Relaxed surfaces of HgPb3Ru4O14 (R-3m)

Miller indices refer to the conventional cell with roughly a = 7.3 Å, c = 17.6 Å. A slab's termination, or an adsorbate's site, needn't be the most stable one. Unless it was free, the lattice is the bulk crystal's, which may come from another functional.

A (11-20) slab (4 Hg, 56 O, 12 Pb and 16 Ru atoms, net moment 0.9 μB), relaxed in r2SCAN with the first 36 atoms held:
88
Lattice="7.2366 0 0 0.2184 10.3193 0 0 0 29.1134" pbc="T T F"
Pb 0 0 12.246
O 5.529 1.903 12.23
O 1.915 4.412 12.229
Ru 0.109 5.16 12.221
Ru 3.727 5.16 12.229
O 5.54 5.908 12.229
O 1.926 8.417 12.23
Hg 3.618 0 12.251
O 1.974 1.191 12.274
O 5.481 9.128 12.274
O 6.951 3.837 13.647
O 4.105 3.879 13.643
O 3.35 6.44 13.643
O 0.504 6.483 13.647
Pb 1.824 2.61 14.077
Ru 5.477 2.576 14.063
Ru 1.978 7.743 14.063
Pb 5.631 7.709 14.077
O 6.922 1.283 14.425
O 0.533 9.037 14.425
O 4.081 1.323 14.557
O 3.373 8.996 14.557
Ru 0 0 15.902
Ru 3.618 0 15.894
O 1.813 0.748 15.903
O 5.435 3.257 15.903
O 1.754 3.968 15.948
Hg 0.109 5.16 15.924
Pb 3.727 5.16 15.92
O 5.701 6.351 15.948
O 2.02 7.062 15.903
O 5.642 9.571 15.903
O 4.013 1.323 17.321
O 6.859 1.28 17.316
O 0.596 9.039 17.316
O 3.442 8.996 17.321
O 3.836 10.317 6.97
O 1.768 3.998 8.408
Hg 0.109 5.16 8.365
O 5.687 6.323 8.41
Ru 3.618 -0.001 8.65
O 1.752 0.633 8.713
O 5.466 3.292 8.652
Pb 3.727 5.16 8.677
O 1.988 7.028 8.653
O 5.702 9.685 8.712
Ru -0.001 -0.001 8.839
O 3.947 1.452 9.77
O 3.508 8.868 9.772
O 6.931 1.301 10.133
O 0.521 9.018 10.134
Pb 1.831 2.644 10.255
Ru 5.481 2.667 10.342
Ru 1.974 7.653 10.343
Pb 5.623 7.675 10.257
O 4.013 3.889 10.751
O 3.444 6.433 10.751
O 6.915 3.86 10.878
O 0.537 6.461 10.878
Ru 5.463 2.575 17.679
Ru 1.967 7.746 17.684
Pb 1.955 2.517 17.804
Pb 5.545 7.788 17.824
O 4.037 3.899 18.016
O 3.409 6.444 18.08
O 0.615 6.437 18.221
O 6.823 3.807 18.305
Ru 3.728 5.12 19.516
Ru 7.341 5.153 19.549
O 1.967 8.503 19.54
Pb 0.055 0.126 19.569
O 5.475 1.786 19.551
O 1.901 4.329 19.616
O 5.549 5.978 19.638
O 2.243 1.204 19.988
Hg 3.991 10.215 20.107
O 5.593 8.973 20.278
O 4.218 3.86 20.766
O 0.508 6.436 20.989
O 3.393 6.464 20.988
Ru 5.706 2.6 21.2
O 6.929 4.002 21.174
Ru 1.958 7.609 21.153
O 7.203 1.478 21.446
Pb 1.962 2.813 21.559
Pb 5.592 7.212 21.651
O 4.717 2.065 22.488
O 1.681 8.521 22.547

A (11-20) slab (4 Hg, 56 O, 12 Pb and 16 Ru atoms, net moment 2.4 μB), relaxed in r2SCAN with the first 30 atoms held:
88
Lattice="7.2366 0 0 0.2184 10.3193 0 0 0 27.7757" pbc="T T F"
O 6.951 3.837 12.31
O 4.105 3.879 12.305
O 3.35 6.44 12.305
O 0.504 6.483 12.31
Pb 1.824 2.61 12.739
Ru 5.477 2.576 12.725
Ru 1.978 7.743 12.725
Pb 5.631 7.709 12.739
O 6.922 1.283 13.087
O 0.533 9.037 13.087
O 4.081 1.323 13.219
O 3.373 8.996 13.219
Ru 0 0 14.564
Ru 3.618 0 14.557
O 1.813 0.748 14.565
O 5.435 3.257 14.566
O 1.754 3.968 14.61
Hg 0.109 5.16 14.586
Pb 3.727 5.16 14.582
O 5.701 6.351 14.61
O 2.02 7.062 14.566
O 5.642 9.571 14.565
O 4.013 1.323 15.983
O 6.859 1.28 15.978
O 0.596 9.039 15.978
O 3.442 8.996 15.983
Pb 1.903 2.55 16.413
Ru 5.487 2.583 16.399
Ru 1.968 7.736 16.399
Pb 5.551 7.77 16.413
O 1.777 0.252 6.85
Hg 0.109 5.16 6.941
O 5.678 10.067 6.85
O 1.766 4.009 7.004
O 5.689 6.31 7.004
O 5.419 3.252 7.311
Pb 3.727 5.16 7.327
O 2.036 7.067 7.311
Ru 0 0 7.405
Ru 3.618 0 7.406
O 3.928 1.41 8.514
O 3.527 8.909 8.514
O 6.931 1.269 8.745
O 0.524 9.05 8.745
Ru 5.487 2.656 9.01
Pb 1.793 2.793 9.015
Pb 5.662 7.526 9.015
Ru 1.968 7.664 9.01
O 4.03 3.897 9.43
O 3.425 6.423 9.43
O 6.91 3.865 9.53
O 0.545 6.455 9.53
O 1.942 1.17 10.819
O 5.513 9.149 10.819
Hg 3.618 0 10.912
O 5.534 1.908 10.915
O 1.912 4.419 10.893
Ru 0.109 5.16 10.903
Ru 3.727 5.16 10.909
O 5.543 5.9 10.893
O 1.921 8.412 10.915
Pb 0 0 10.984
O 4.044 3.895 16.692
O 3.411 6.424 16.692
O 6.838 3.827 16.986
O 0.617 6.492 16.986
O 5.513 1.783 18.238
Ru 3.727 5.16 18.191
O 1.942 8.536 18.238
O 1.904 4.341 18.27
Ru 0.109 5.16 18.272
O 5.551 5.978 18.27
Pb 0 0 18.438
Hg 3.618 0 18.529
O 2.098 1.316 18.592
O 5.357 9.004 18.592
O 4.214 3.868 19.413
O 3.241 6.451 19.413
O 6.921 3.981 19.836
O 0.534 6.338 19.836
Ru 5.676 2.6 19.889
Ru 1.779 7.72 19.889
O 7.135 1.487 20.196
Pb 1.954 2.851 20.217
Pb 5.501 7.468 20.217
O 0.32 8.832 20.196
O 4.613 2.076 21.124
O 2.842 8.243 21.124

A (10-11) slab (4 Hg, 56 O, 12 Pb and 16 Ru atoms), relaxed in r2SCAN with the first 36 atoms held:
88
Lattice="7.3467 0 0 0 12.4797 0 0 0 24.9837" pbc="T T F"
Pb 1.841 5.107 10.647
Pb 5.514 11.347 10.647
Hg 3.688 2.035 10.663
Ru 7.331 2.035 10.663
Pb 5.514 5.202 10.679
Hg 0.015 8.275 10.663
Ru 3.658 8.275 10.663
Pb 1.841 11.442 10.679
O 3.712 3.945 11.353
O 0.038 10.184 11.353
O 1.411 1.163 11.734
O 7.34 3.669 11.735
O 5.084 7.403 11.734
O 3.667 9.908 11.735
O 5.994 1.201 11.79
O 2.32 7.441 11.79
O 1.407 5.341 13.247
O 5.862 5.308 13.194
O 2.188 11.547 13.194
O 5.08 11.58 13.247
O 3.667 1.536 13.313
O 7.34 7.776 13.313
Ru 5.5 0.95 13.649
Ru 1.827 7.19 13.649
Ru 1.827 0.95 13.661
Pb 3.683 4.07 13.655
Ru 7.339 4.07 13.655
Ru 5.5 7.189 13.661
Pb 0.01 10.309 13.655
Ru 3.666 10.309 13.655
O 7.34 0.363 13.997
O 3.667 6.603 13.997
O 1.407 2.799 14.063
O 5.862 2.832 14.116
O 5.08 9.039 14.063
O 2.188 9.072 14.116
O 1.328 1.272 7.282
O 5.904 1.259 7.341
O 7.329 3.647 7.304
O 2.23 7.498 7.341
O 5.002 7.512 7.282
O 3.655 9.887 7.304
Pb 3.722 0.108 7.441
Pb 0.049 6.348 7.441
O 3.656 2.602 7.66
Ru 1.762 3.084 7.731
O 7.329 8.842 7.66
Ru 5.435 9.324 7.731
Ru 0.002 0.039 7.788
Ru 5.562 3.102 7.777
Ru 3.675 6.279 7.788
Ru 1.889 9.342 7.777
O 2.196 4.991 7.951
O 5.064 4.953 8.037
O 1.39 11.193 8.037
O 5.869 11.231 7.951
O 0.003 0.346 9.645
O 1.421 2.894 9.584
O 5.968 2.943 9.593
O 3.676 6.586 9.645
O 5.095 9.134 9.584
O 2.295 9.183 9.593
O 3.685 0.229 9.656
O 0.012 6.469 9.656
O 2.284 0.73 15.494
O 5.064 0.754 15.501
O 7.332 4.483 15.526
O 1.39 6.994 15.501
O 5.957 6.97 15.494
O 3.658 10.723 15.526
O 3.716 4.148 16.046
O 0.043 10.388 16.046
Pb 1.825 2.824 16.642
Pb 5.534 2.831 16.626
Pb 1.861 9.071 16.626
Pb 5.498 9.063 16.642
Ru 0.019 6.065 16.747
Ru 3.692 12.305 16.747
Hg 3.683 6.048 16.803
Hg 0.01 12.288 16.803
O 7.326 1.727 17.443
O 3.652 7.967 17.443
O 3.697 1.523 17.55
O 1.364 5.331 17.608
O 6.013 5.346 17.618
O 0.024 7.763 17.55
O 2.34 11.586 17.618
O 5.037 11.571 17.608

A (12-32) slab (6 Hg, 84 O, 18 Pb and 24 Ru atoms), relaxed in r2SCAN with the first 49 atoms held:
132
Lattice="10.3122 0 0 -4.925 11.4668 0 0 0 28.3259" pbc="T T F"
O 6.647 7.974 11.539
O 4.029 1.594 11.837
O 0.737 1.7 11.85
O 7.134 1.757 11.869
O 1.422 6.965 12.105
O -1.124 7.655 12.302
Ru 0.074 3.427 12.427
Pb 2.802 9.124 12.428
Ru -2.396 9.157 12.436
Pb 5.208 3.47 12.453
O -3.658 10.628 12.482
O 4.11 11.355 12.762
O 3.422 5.097 12.999
O -0.682 5.151 13.017
O 6.492 5.286 13.087
O -1.114 10.346 13.328
Pb 2.624 1.127 13.604
Ru 7.762 1.119 13.588
Ru 0.149 6.855 13.593
Hg 5.321 6.862 13.607
O 1.559 11.13 13.617
O 9.056 2.624 13.658
O 1.414 3.365 13.859
O 4.184 8.452 14.157
O -3.023 8.614 14.189
O 0.892 8.557 14.169
O 6.501 2.356 14.425
O 3.955 3.046 14.622
Pb 7.881 4.514 14.748
Ru 0.228 10.285 14.747
Ru 2.684 4.548 14.756
O 1.421 6.018 14.802
Pb 5.363 10.327 14.772
O -1.123 6.745 15.082
O 4.397 0.541 15.337
O 8.501 0.488 15.319
O 1.259 0.677 15.407
O 3.965 5.737 15.648
Ru 5.228 2.246 15.912
Hg 0.088 2.252 15.927
O 6.639 6.521 15.937
Ru -2.396 7.977 15.908
Pb 2.779 7.984 15.924
O -1.102 9.481 15.978
O 1.569 10.222 16.178
O -1.049 3.842 16.476
O 5.971 3.948 16.489
O 2.056 4.005 16.509
O -3.656 9.213 16.744
O 5.382 1.023 6.325
O 1.9 7.256 6.878
O -3.08 10.952 7.315
O 6.519 4.617 7.607
O 3.978 5.334 7.605
Pb -2.814 6.972 7.645
Pb -0.066 1.171 7.856
Ru 5.132 1.187 7.962
Ru 2.954 6.695 8.088
O -1.218 9.108 8.187
O 1.069 2.976 8.274
O 4.453 2.838 8.476
O 8.454 2.761 8.455
Hg -0.111 4.581 8.635
O 4.001 8.081 8.644
Ru -2.45 10.291 8.821
O 3.73 0.428 8.942
Ru 5.336 4.552 8.922
O -3.725 8.823 8.906
Pb 2.974 10.436 8.947
O -1.239 6.224 9.035
O 6.537 1.082 9.155
O 6.055 6.334 9.504
O 1.946 6.348 9.566
O 1.19 0.083 9.761
O 9.032 0.774 10.013
Pb 2.551 2.395 9.998
Ru 7.818 2.354 10.105
Pb -0.075 8.139 10.101
Ru 5.346 8.02 10.152
O 6.535 3.8 10.254
O 3.95 4.568 10.412
O 1.463 9.928 10.484
O -1.716 9.752 10.712
O 4.548 9.759 10.671
O -1.227 3.53 10.987
Pb -2.428 5.713 11.229
O 1.392 4.281 11.284
Ru 2.682 5.694 11.322
O 3.969 7.23 11.315
Ru -4.914 11.465 11.291
Hg 0.264 11.455 11.266
O 4.087 9.904 16.902
Pb 0.264 5.72 16.981
Ru 5.27 5.671 17.047
Ru 2.843 11.426 17.024
O 6.473 1.402 17.119
Pb -2.268 11.358 17.148
O 3.96 2.136 17.423
O -1.61 7.284 17.607
O 4.541 7.4 17.635
O 1.454 7.553 17.9
O 9.027 1.016 18.046
Ru 5.373 9.097 18.142
O 1.396 1.913 18.224
Pb 7.732 3.186 18.302
Ru 2.741 3.364 18.274
O 4.023 4.899 18.305
Hg 0.194 8.988 18.535
O 6.599 5.507 18.581
O -4.119 10.758 18.801
O 2.083 10.893 18.822
O -1.147 5.166 19.042
O 1.482 4.721 19.079
Ru -2.443 6.719 19.149
O -1.181 10.319 19.215
O 6.596 8.192 19.279
Ru 0.186 1.03 19.473
Pb 4.937 1.24 19.545
O 4.083 9.049 19.676
Pb 3.283 6.653 19.758
O 3.334 2.873 19.923
O -0.649 2.729 20.131
O 6.459 2.716 20.219
Ru 0.099 4.342 20.172
Ru 3.082 10.451 20.278
O 1.415 0.857 20.745
O -1.794 7.214 20.67
Pb -2.794 9.878 20.658
O 9.173 0.214 20.799
Hg 5.525 4.379 20.884
O 4.651 6.078 21.331
O 2.026 9.931 21.503

A (10-14) slab (4 Hg, 56 O, 12 Pb and 16 Ru atoms, net moment 0.8 μB), relaxed in r2SCAN with the first 36 atoms held:
88
Lattice="7.3467 0 0 0 10.3216 0 0 0 28.9521" pbc="T T F"
O 2.188 6.054 11.574
O 5.08 6.05 11.636
O 1.411 8.608 11.599
O 5.994 8.606 11.667
O 3.712 0.773 12.901
Pb 1.841 2.13 13
O 3.667 3.992 13.029
O 7.34 6.644 12.979
Ru 1.827 7.317 13.045
Ru 5.5 7.324 13.036
O 7.34 0.327 13.053
Pb 5.514 2.189 13.081
O 3.667 7.996 13.102
O 0.038 3.545 13.18
O 2.32 6.034 14.414
O 1.407 8.59 14.445
O 5.084 6.033 14.482
O 5.862 8.586 14.507
Hg 0.015 4.702 14.849
Ru 3.658 4.702 14.849
Pb 3.683 9.862 14.849
Ru 7.339 9.862 14.849
O 5.862 0.817 15.191
O 5.084 3.37 15.216
O 1.407 0.813 15.254
O 2.32 3.369 15.284
O 0.038 5.858 16.519
O 3.667 1.407 16.597
Pb 5.514 7.214 16.618
O 7.34 9.076 16.646
Ru 1.827 2.086 16.653
Ru 5.5 2.079 16.663
O 7.34 2.759 16.719
O 3.667 5.411 16.67
Pb 1.841 7.273 16.698
O 3.712 8.63 16.798
Hg 7.324 5.77 6.334
O 7.114 9.201 6.472
O 3.688 5.737 6.68
Pb 3.721 0.178 7.469
Ru 7.346 10.208 7.809
O 1.45 0.981 7.933
Ru 3.671 4.506 7.854
O 5.905 1.023 7.986
O 2.138 3.586 7.955
O 5.218 3.616 7.986
O 3.67 1.692 9.204
O 3.748 9.203 9.208
Ru 1.783 2.286 9.432
O 3.655 5.485 9.438
O 7.331 9.225 9.387
Ru 5.568 2.285 9.471
O 0.004 2.944 9.542
O 7.339 6.214 9.485
Pb 1.851 7.406 9.559
Pb 5.472 7.383 9.595
O 1.41 0.941 10.823
O 5.992 0.995 10.848
O 2.208 3.495 10.883
O 5.115 3.506 10.889
Hg 3.686 10.05 11.098
Pb 0.012 4.807 11.177
Ru 3.663 4.741 11.266
Ru 7.336 9.969 11.255
O 1.456 0.812 18.074
O 5.92 0.811 18.069
O 2.143 3.336 18.091
O 5.168 3.356 18.074
Pb 7.328 4.559 18.493
Hg 3.662 9.815 18.547
Ru 7.336 9.886 18.541
Ru 3.666 4.52 18.551
O 2.142 5.726 18.97
O 1.453 8.606 18.977
O 5.169 5.677 19.058
O 5.865 8.685 19.087
O 7.332 6.55 19.796
Pb 1.843 1.994 20.009
O 3.656 7.795 19.981
Ru 1.822 7.167 20.106
Ru 5.501 7.174 20.11
O 0.104 0.361 20.216
O 3.497 0.726 20.248
O 3.573 3.661 20.181
Pb 5.523 1.972 20.27
O 0.211 3.259 20.321
O 1.738 7.092 21.765
O 5.576 7.106 21.774
